Relaxed structures: CdZn4O5

In CdZn4O5, one Cd atom in 5 was replaced by Cu, Ga or Bi. All runs used one cell of 50 atoms, in which the atoms and the lattice relaxed.

CdZn4O5 (I-4m2), relaxed in r2SCAN:
{"group": "I-4m2", "cell": {"a": 3.275, "c": 23.461}, "sites": [["Cd", "2a", 0, 0, 0], ["O", "2d", 0, 0.5, 0.75], ["O", "4f", 0, 0.5, 0.1557], ["O", "4f", 0, 0.5, 0.5615], ["Zn", "4e", 0, 0, 0.2028], ["Zn", "4e", 0, 0, 0.3914]]}

CdZn4O5 (I-4m2), relaxed in r2SCAN+rVV10:
{"group": "I-4m2", "cell": {"a": 3.263, "c": 23.402}, "sites": [["Cd", "2a", 0, 0, 0], ["O", "2d", 0, 0.5, 0.75], ["O", "4f", 0, 0.5, 0.1557], ["O", "4f", 0, 0.5, 0.5616], ["Zn", "4e", 0, 0, 0.2028], ["Zn", "4e", 0, 0, 0.3914]]}

CdZn4O5 (I-4m2), relaxed in HSE06:
{"group": "I-4m2", "cell": {"a": 3.289, "c": 23.487}, "sites": [["Cd", "2a", 0, 0, 0], ["O", "2d", 0, 0.5, 0.75], ["O", "4f", 0, 0.5, 0.1554], ["O", "4f", 0, 0.5, 0.5607], ["Zn", "4e", 0, 0, 0.2027], ["Zn", "4e", 0, 0, 0.3919]]}

Cu substituting for Cd in CdZn4O5 (I-4m2), 1 in 5, spin-polarized, relaxed in r2SCAN:
{"group": "I-4", "cell": {"a": 7.273, "c": 23.447}, "sites": [["Cd", "8g", 0.1137, 0.3024, 0.4997], ["Cu", "2a", 0, 0, 0], ["O", "2c", 0, 0.5, 0.25], ["O", "4f", 0, 0.5, 0.0607], ["O", "4f", 0, 0.5, 0.6536], ["O", "8g", 0.0899, 0.821, 0.9424], ["O", "8g", 0.093, 0.7955, 0.5604], ["O", "8g", 0.0998, 0.7995, 0.7497], ["O", "8g", 0.1012, 0.8001, 0.1555], ["O", "8g", 0.1024, 0.7986, 0.3459], ["Zn", "4e", 0, 0, 0.2028], ["Zn", "4e", 0, 0, 0.3928], ["Zn", "8g", 0.0975, 0.2961, 0.1068], ["Zn", "8g", 0.0982, 0.2995, 0.2978], ["Zn", "8g", 0.0983, 0.2967, 0.8934], ["Zn", "8g", 0.0998, 0.3012, 0.702]]}

Cu substituting for Cd in CdZn4O5 (I-4m2), 1 in 5, spin-polarized, relaxed in PBEsol:
{"group": "I-4", "cell": {"a": 7.26, "c": 23.427}, "sites": [["Cd", "8g", 0.1139, 0.3026, 0.4997], ["Cu", "2a", 0, 0, 0], ["O", "2c", 0, 0.5, 0.25], ["O", "4f", 0, 0.5, 0.0605], ["O", "4f", 0, 0.5, 0.6534], ["O", "8g", 0.0897, 0.8216, 0.9426], ["O", "8g", 0.093, 0.7954, 0.5601], ["O", "8g", 0.0998, 0.7995, 0.7497], ["O", "8g", 0.1012, 0.8, 0.1553], ["O", "8g", 0.1024, 0.7987, 0.3461], ["Zn", "4e", 0, 0, 0.2027], ["Zn", "4e", 0, 0, 0.3932], ["Zn", "8g", 0.0976, 0.2963, 0.1066], ["Zn", "8g", 0.0981, 0.2995, 0.2979], ["Zn", "8g", 0.0983, 0.2967, 0.8936], ["Zn", "8g", 0.0998, 0.3011, 0.702]]}

Cu substituting for Cd in CdZn4O5 (I-4m2), 1 in 5, spin-polarized, relaxed in r2SCAN+rVV10:
{"group": "I-4", "cell": {"a": 7.245, "c": 23.397}, "sites": [["Cd", "8g", 0.1142, 0.3024, 0.4996], ["Cu", "2a", 0, 0, 0], ["O", "2c", 0, 0.5, 0.25], ["O", "4f", 0, 0.5, 0.0607], ["O", "4f", 0, 0.5, 0.6536], ["O", "8g", 0.0898, 0.8214, 0.9424], ["O", "8g", 0.0926, 0.7953, 0.5604], ["O", "8g", 0.0998, 0.7995, 0.7497], ["O", "8g", 0.1012, 0.8001, 0.1555], ["O", "8g", 0.1025, 0.7986, 0.3459], ["Zn", "4e", 0, 0, 0.2028], ["Zn", "4e", 0, 0, 0.3929], ["Zn", "8g", 0.0976, 0.2961, 0.1068], ["Zn", "8g", 0.0981, 0.2995, 0.2978], ["Zn", "8g", 0.0982, 0.2967, 0.8934], ["Zn", "8g", 0.0998, 0.3012, 0.702]]}

Ga substituting for Cd in CdZn4O5 (I-4m2), 1 in 5, relaxed in r2SCAN:
{"group": "I-4", "cell": {"a": 7.343, "c": 23.101}, "sites": [["Cd", "8g", 0.1012, 0.2974, 0.499], ["Ga", "2a", 0, 0, 0], ["O", "2c", 0, 0.5, 0.25], ["O", "4f", 0, 0.5, 0.0616], ["O", "4f", 0, 0.5, 0.6526], ["O", "8g", 0.088, 0.8253, 0.9475], ["O", "8g", 0.0952, 0.7971, 0.562], ["O", "8g", 0.0996, 0.8033, 0.1551], ["O", "8g", 0.1005, 0.7989, 0.749], ["O", "8g", 0.1045, 0.7965, 0.3458], ["Zn", "4e", 0, 0, 0.2042], ["Zn", "4e", 0, 0, 0.3912], ["Zn", "8g", 0.0971, 0.296, 0.1066], ["Zn", "8g", 0.0981, 0.296, 0.8935], ["Zn", "8g", 0.0991, 0.3012, 0.2984], ["Zn", "8g", 0.1002, 0.3022, 0.702]]}

Ga substituting for Cd in CdZn4O5 (I-4m2), 1 in 5, relaxed in PBEsol:
{"group": "I-4", "cell": {"a": 7.33, "c": 23.089}, "sites": [["Cd", "8g", 0.1011, 0.2974, 0.4991], ["Ga", "2a", 0, 0, 0], ["O", "2c", 0, 0.5, 0.25], ["O", "4f", 0, 0.5, 0.0612], ["O", "4f", 0, 0.5, 0.6525], ["O", "8g", 0.0885, 0.8243, 0.9474], ["O", "8g", 0.0952, 0.7972, 0.5617], ["O", "8g", 0.0997, 0.8031, 0.1549], ["O", "8g", 0.1005, 0.799, 0.749], ["O", "8g", 0.1043, 0.7967, 0.346], ["Zn", "4e", 0, 0, 0.204], ["Zn", "4e", 0, 0, 0.3914], ["Zn", "8g", 0.0972, 0.2962, 0.1065], ["Zn", "8g", 0.0982, 0.2961, 0.8937], ["Zn", "8g", 0.0991, 0.3011, 0.2984], ["Zn", "8g", 0.1002, 0.3022, 0.702]]}

Ga substituting for Cd in CdZn4O5 (I-4m2), 1 in 5, relaxed in r2SCAN+rVV10:
{"group": "I-4", "cell": {"a": 7.32, "c": 23.018}, "sites": [["Cd", "8g", 0.1009, 0.2972, 0.499], ["Ga", "2a", 0, 0, 0], ["O", "2c", 0, 0.5, 0.25], ["O", "4f", 0, 0.5, 0.0616], ["O", "4f", 0, 0.5, 0.6526], ["O", "8g", 0.0881, 0.8251, 0.9475], ["O", "8g", 0.0952, 0.797, 0.5622], ["O", "8g", 0.0995, 0.8035, 0.1551], ["O", "8g", 0.1007, 0.7989, 0.7489], ["O", "8g", 0.1046, 0.7964, 0.3458], ["Zn", "4e", 0, 0, 0.2043], ["Zn", "4e", 0, 0, 0.3911], ["Zn", "8g", 0.0973, 0.2957, 0.1066], ["Zn", "8g", 0.0975, 0.2958, 0.8935], ["Zn", "8g", 0.0992, 0.3014, 0.2984], ["Zn", "8g", 0.1002, 0.3023, 0.7021]]}

Bi substituting for Cd in CdZn4O5 (I-4m2), 1 in 5, relaxed in r2SCAN:
{"group": "I-4", "cell": {"a": 7.375, "c": 23.447}, "sites": [["Bi", "2a", 0, 0, 0], ["Cd", "8g", 0.0885, 0.2955, 0.4998], ["O", "2c", 0, 0.5, 0.25], ["O", "4f", 0, 0.5, 0.0619], ["O", "4f", 0, 0.5, 0.6568], ["O", "8g", 0.0987, 0.8008, 0.156], ["O", "8g", 0.0994, 0.8004, 0.3435], ["O", "8g", 0.1003, 0.8, 0.75], ["O", "8g", 0.103, 0.7948, 0.9376], ["O", "8g", 0.1038, 0.8007, 0.5628], ["Zn", "4e", 0, 0, 0.2035], ["Zn", "4e", 0, 0, 0.3907], ["Zn", "8g", 0.1003, 0.3049, 0.1102], ["Zn", "8g", 0.1003, 0.2992, 0.7035], ["Zn", "8g", 0.1009, 0.3004, 0.2968], ["Zn", "8g", 0.1022, 0.3024, 0.8895]]}

Bi substituting for Cd in CdZn4O5 (I-4m2), 1 in 5, relaxed in PBEsol:
{"group": "I-4", "cell": {"a": 7.361, "c": 23.429}, "sites": [["Bi", "2a", 0, 0, 0], ["Cd", "8g", 0.0889, 0.2956, 0.4998], ["O", "2c", 0, 0.5, 0.25], ["O", "4f", 0, 0.5, 0.0616], ["O", "4f", 0, 0.5, 0.6565], ["O", "8g", 0.0988, 0.8008, 0.1558], ["O", "8g", 0.0994, 0.8004, 0.3437], ["O", "8g", 0.1003, 0.8, 0.75], ["O", "8g", 0.1032, 0.7943, 0.9378], ["O", "8g", 0.1035, 0.8007, 0.5625], ["Zn", "4e", 0, 0, 0.2034], ["Zn", "4e", 0, 0, 0.3909], ["Zn", "8g", 0.1002, 0.3049, 0.11], ["Zn", "8g", 0.1003, 0.2992, 0.7034], ["Zn", "8g", 0.1008, 0.3004, 0.2968], ["Zn", "8g", 0.1024, 0.3025, 0.8898]]}

Bi substituting for Cd in CdZn4O5 (I-4m2), 1 in 5, relaxed in r2SCAN+rVV10:
{"group": "I-4", "cell": {"a": 7.35, "c": 23.371}, "sites": [["Bi", "2a", 0, 0, 0], ["Cd", "8g", 0.0883, 0.2954, 0.4999], ["O", "2c", 0, 0.5, 0.25], ["O", "4f", 0, 0.5, 0.0619], ["O", "4f", 0, 0.5, 0.6568], ["O", "8g", 0.0986, 0.8009, 0.156], ["O", "8g", 0.0993, 0.8004, 0.3434], ["O", "8g", 0.1004, 0.8, 0.75], ["O", "8g", 0.1032, 0.7945, 0.9375], ["O", "8g", 0.1042, 0.8007, 0.5629], ["Zn", "4e", 0, 0, 0.2035], ["Zn", "4e", 0, 0, 0.3907], ["Zn", "8g", 0.1003, 0.2992, 0.7035], ["Zn", "8g", 0.1003, 0.305, 0.1102], ["Zn", "8g", 0.101, 0.3005, 0.2968], ["Zn", "8g", 0.102, 0.3023, 0.8894]]}
